Relaxed surfaces of GeNiCu2 (Pmmn)

Miller indices refer to the conventional cell with roughly a = 5.1 Å, b = 4.1 Å, c = 4.5 Å. A slab's termination, or an adsorbate's site, needn't be the most stable one. Unless it was free, the lattice is the bulk crystal's, which may come from another functional.

A (201) slab (16 Cu, 8 Ge and 8 Ni atoms), relaxed in RPBE:
32
Lattice="4.1935 0 0 0 10.7739 0 0 0 21.5887" pbc="T T F"
Ge 2.097 0.394 7.159
Cu 2.097 2.963 7.17
Cu 2.097 8.362 7.275
Ni 2.097 5.701 7.437
Ge 0 6.967 7.545
Cu 0 4.253 7.636
Cu 0 9.74 7.63
Ni 0 1.525 7.836
Ge 2.097 4.369 9.36
Ni 2.097 9.902 9.364
Cu 2.097 1.726 9.468
Cu 2.097 7.166 9.485
Ni 0 5.69 9.914
Cu 0 8.423 9.868
Ge 0 0.307 10.013
Cu 0 3.071 9.98
Cu 2.097 5.81 11.608
Ge 2.097 8.574 11.576
Cu 2.097 0.458 11.721
Ni 2.097 3.191 11.674
Cu 0 1.715 12.103
Cu 0 7.155 12.121
Ge 0 4.512 12.228
Ni 0 9.753 12.225
Ni 2.097 7.356 13.753
Ge 2.097 1.914 14.044
Cu 2.097 4.628 13.953
Cu 2.097 9.915 13.959
Ni 0 3.18 14.152
Cu 0 0.519 14.314
Cu 0 5.918 14.418
Ge 0 8.487 14.429

A (201) slab with H added as an adsorbate (32 Cu, 16 Ge, 1 H and 16 Ni atoms), relaxed in RPBE with the first 32 atoms held:
65
Lattice="8.387 0 0 0 10.7739 0 0 0 21.5887" pbc="T T F"
Ge 2.097 0.394 5.909
Ge 6.29 0.394 5.909
Cu 2.097 2.963 5.92
Cu 6.29 2.963 5.92
Cu 2.097 8.362 6.025
Cu 6.29 8.362 6.025
Ni 2.097 5.701 6.187
Ni 6.29 5.701 6.187
Ge 0 6.967 6.295
Ge 4.194 6.967 6.295
Cu 0 4.253 6.386
Cu 4.194 4.253 6.386
Cu 0 9.74 6.38
Cu 4.194 9.74 6.38
Ni 0 1.525 6.586
Ni 4.194 1.525 6.586
Ge 2.097 4.369 8.11
Ge 6.29 4.369 8.11
Ni 2.097 9.902 8.114
Ni 6.29 9.902 8.114
Cu 2.097 1.726 8.218
Cu 6.29 1.726 8.218
Cu 2.097 7.166 8.235
Cu 6.29 7.166 8.235
Cu 0 8.423 8.618
Cu 4.194 8.423 8.618
Cu 0 3.071 8.73
Cu 4.194 3.071 8.73
Ni 0 5.69 8.664
Ni 4.194 5.69 8.664
Ge 0 0.307 8.763
Ge 4.194 0.307 8.763
Ge 2.106 8.576 10.319
Ge 6.313 8.577 10.323
Cu 2.088 0.457 10.448
Ni 6.278 3.193 10.422
Cu 2.101 5.809 10.377
Cu 6.303 5.822 10.352
Cu 6.314 0.467 10.469
Ni 2.107 3.198 10.454
Cu 4.198 1.698 10.842
Cu 0.007 1.748 10.893
Ge 8.386 4.485 10.92
Cu 0.022 7.14 10.894
Cu 4.213 7.165 10.862
Ge 4.198 4.528 10.978
Ni 0.019 9.747 10.99
Ni 4.214 9.752 10.969
Ni 2.145 7.401 12.497
Ni 6.34 7.365 12.503
Cu 2.163 4.648 12.744
Cu 6.317 4.639 12.66
Cu 2.141 9.949 12.701
Cu 6.348 9.924 12.697
Ge 2.154 1.878 12.763
Ge 6.356 1.94 12.815
Ni 4.251 3.159 12.865
Ni 0.083 3.231 12.958
Cu 0.043 0.535 13.076
Cu 4.271 0.518 13.065
Cu 0.041 5.928 13.198
Cu 4.252 5.953 13.163
Ge 0.048 8.484 13.188
Ge 4.246 8.514 13.172
H 0.758 4.462 13.857

A (201) slab with H added as an adsorbate (32 Cu, 16 Ge, 1 H and 16 Ni atoms), relaxed in RPBE with the first 32 atoms held:
65
Lattice="8.387 0 0 0 10.7739 0 0 0 21.5887" pbc="T T F"
Ge 2.097 0.394 5.909
Ge 6.29 0.394 5.909
Cu 2.097 2.963 5.92
Cu 6.29 2.963 5.92
Cu 2.097 8.362 6.025
Cu 6.29 8.362 6.025
Ni 2.097 5.701 6.187
Ni 6.29 5.701 6.187
Ge 0 6.967 6.295
Ge 4.194 6.967 6.295
Cu 0 4.253 6.386
Cu 4.194 4.253 6.386
Cu 0 9.74 6.38
Cu 4.194 9.74 6.38
Ni 0 1.525 6.586
Ni 4.194 1.525 6.586
Ge 2.097 4.369 8.11
Ge 6.29 4.369 8.11
Ni 2.097 9.902 8.114
Ni 6.29 9.902 8.114
Cu 2.097 1.726 8.218
Cu 6.29 1.726 8.218
Cu 2.097 7.166 8.235
Cu 6.29 7.166 8.235
Cu 0 8.423 8.618
Cu 4.194 8.423 8.618
Cu 0 3.071 8.73
Cu 4.194 3.071 8.73
Ni 0 5.69 8.664
Ni 4.194 5.69 8.664
Ge 0 0.307 8.763
Ge 4.194 0.307 8.763
Cu 6.293 5.82 10.348
Ge 6.29 8.558 10.335
Ni 6.287 3.197 10.416
Cu 2.098 5.808 10.352
Ge 2.1 8.542 10.354
Cu 2.095 0.46 10.468
Cu 6.289 0.458 10.454
Ni 2.094 3.202 10.465
Cu 4.194 1.711 10.844
Cu 8.382 1.71 10.841
Cu 0.008 7.15 10.888
Cu 4.192 7.152 10.895
Ge 4.202 4.523 10.985
Ge 8.381 4.518 10.989
Ni -0.001 9.748 10.954
Ni 4.198 9.751 10.958
Ni 6.315 7.337 12.528
Ni 2.112 7.318 12.608
Cu 2.124 4.59 12.75
Cu 6.33 4.639 12.698
Cu 2.115 9.89 12.676
Cu 6.294 9.926 12.684
Ge 2.118 1.92 12.814
Ge 6.308 1.898 12.792
Ni 0.006 3.136 12.882
Ni 4.238 3.155 12.88
Cu 0.027 0.502 13.049
Cu 4.197 0.512 13.054
Cu 0.028 5.923 13.228
Cu 4.239 5.904 13.194
Ge 4.226 8.506 13.176
Ge 8.378 8.53 13.166
H 1.809 6.029 13.654

A (201) slab with H added as an adsorbate (32 Cu, 16 Ge, 1 H and 16 Ni atoms), relaxed in RPBE with the first 32 atoms held:
65
Lattice="8.387 0 0 0 10.7739 0 0 0 21.5887" pbc="T T F"
Ge 2.097 0.394 5.909
Ge 6.29 0.394 5.909
Cu 2.097 2.963 5.92
Cu 6.29 2.963 5.92
Cu 2.097 8.362 6.025
Cu 6.29 8.362 6.025
Ni 2.097 5.701 6.187
Ni 6.29 5.701 6.187
Ge 0 6.967 6.295
Ge 4.194 6.967 6.295
Cu 0 4.253 6.386
Cu 4.194 4.253 6.386
Cu 0 9.74 6.38
Cu 4.194 9.74 6.38
Ni 0 1.525 6.586
Ni 4.194 1.525 6.586
Ge 2.097 4.369 8.11
Ge 6.29 4.369 8.11
Ni 2.097 9.902 8.114
Ni 6.29 9.902 8.114
Cu 2.097 1.726 8.218
Cu 6.29 1.726 8.218
Cu 2.097 7.166 8.235
Cu 6.29 7.166 8.235
Cu 0 8.423 8.618
Cu 4.194 8.423 8.618
Cu 0 3.071 8.73
Cu 4.194 3.071 8.73
Ni 0 5.69 8.664
Ni 4.194 5.69 8.664
Ge 0 0.307 8.763
Ge 4.194 0.307 8.763
Cu 2.097 5.798 10.347
Ge 2.097 8.574 10.31
Ge 6.29 8.583 10.314
Cu 2.097 0.434 10.4
Ni 2.097 3.189 10.437
Ni 6.29 3.194 10.386
Cu 6.29 5.798 10.365
Cu 6.29 0.493 10.485
Cu 0.004 1.741 10.895
Cu 4.189 1.741 10.895
Cu 0.003 7.15 10.859
Cu 4.19 7.15 10.859
Ge 4.201 4.485 11.014
Ge 8.379 4.485 11.014
Ni 4.196 9.754 10.976
Ni 8.385 9.754 10.976
Ni 2.097 7.41 12.482
Ni 6.29 7.374 12.48
Ge 2.097 1.697 12.678
Cu 6.29 4.581 12.706
Cu 2.097 4.832 12.693
Cu 2.097 9.927 12.704
Cu 6.29 9.911 12.67
Ge 6.29 2.042 12.827
Ni 0.179 3.195 12.998
Ni 4.014 3.195 12.998
Cu 4.263 0.52 13.091
Cu 8.317 0.52 13.091
Cu 4.25 5.97 13.172
Cu 8.331 5.97 13.172
Ge 4.196 8.507 13.178
Ge 8.384 8.507 13.178
H 2.097 3.633 13.76
